Relaxed crystal structures

Gd2AsO5 (P4/n), relaxed in r2SCAN:
{"group": "P4/n", "origin": 2, "cell": {"a": 8.425, "c": 5.777}, "sites": [["Gd", "8g", 0.0985, 0.6074, 0.2488], ["As", "2c", 0.25, 0.25, 0.14], ["As", "2c", 0.25, 0.25, 0.5435], ["O", "2a", 0.25, 0.75, 0], ["O", "2b", 0.25, 0.75, 0.5], ["O", "8g", 0.0566, 0.3367, 0.0981], ["O", "8g", 0.057, 0.165, 0.6048]]}

Gd2SnSe5 (Pbam), relaxed in r2SCAN:
{"group": "Pbam", "cell": {"a": 8.177, "b": 11.982, "c": 3.997}, "sites": [["Gd", "4g", 0.0261, 0.3263, 0], ["Sn", "2b", 0, 0, 0.5], ["Se", "2d", 0, 0.5, 0.5], ["Se", "4g", 0.169, 0.0988, 0], ["Se", "4h", 0.1791, 0.8057, 0.5]]}

Gd2USe5 (Pnma), relaxed in r2SCAN:
{"group": "Pnma", "cell": {"a": 12.313, "b": 8.353, "c": 7.807}, "sites": [["Gd", "8d", 0.1797, 0.0028, 0.0144], ["U", "4c", 0.4891, 0.25, 0.0791], ["Se", "4c", -0.0003, 0.25, 0.0385], ["Se", "4c", 0.2163, 0.25, 0.2971], ["Se", "4c", 0.3169, 0.25, 0.8255], ["Se", "8d", 0.1002, 0.0453, 0.6613]]}

Gd2US5 (Pnma), relaxed in r2SCAN:
{"group": "Pnma", "cell": {"a": 11.763, "b": 8.013, "c": 7.449}, "sites": [["Gd", "8d", 0.1784, 0.0011, 0.0153], ["U", "4c", 0.489, 0.25, 0.0768], ["S", "4c", 0.2164, 0.25, 0.2973], ["S", "4c", 0.3149, 0.25, 0.8264], ["S", "4c", 0.4996, 0.25, 0.4604], ["S", "8d", 0.0998, 0.0436, 0.6601]]}

Gd2ReO5 (P4/n), relaxed in r2SCAN:
{"group": "P4/n", "origin": 2, "cell": {"a": 8.577, "c": 5.712}, "sites": [["Gd", "8g", 0.0998, 0.6085, 0.2495], ["Re", "2c", 0.25, 0.25, 0.1511], ["Re", "2c", 0.25, 0.25, 0.5413], ["O", "2a", 0.25, 0.75, 0], ["O", "2b", 0.25, 0.75, 0.5], ["O", "8g", 0.0497, 0.1592, 0.6027], ["O", "8g", 0.0497, 0.3428, 0.0984]]}

Gd2ICl5 (Pm), relaxed in r2SCAN:
{"group": "Pm", "cell": {"a": 7.616, "b": 3.955, "c": 8.109, "beta": 108.32}, "sites": [["Gd", "1a", 0, 0, 0], ["Gd", "1b", 0.4167, 0.5, 0.7405], ["I", "1a", 0.4527, 0, 0.4577], ["Cl", "1a", 0.1434, 0, 0.6941], ["Cl", "1a", 0.6028, 0, 0.9678], ["Cl", "1b", 0.2737, 0.5, 0.0339], ["Cl", "1b", 0.8161, 0.5, 0.7678], ["Cl", "1b", 0.9577, 0.5, 0.2176]]}

GdICl2 (P21/m), relaxed in r2SCAN:
{"group": "P2_1/m", "cell": {"a": 7.577, "b": 4.034, "c": 8.112, "beta": 103.67}, "sites": [["Gd", "2e", 0.2182, 0.25, 0.8741], ["I", "2e", 0.2775, 0.75, 0.6002], ["Cl", "2e", 0.9491, 0.75, 0.8353], ["Cl", "2e", 0.3835, 0.75, 0.0926]]}
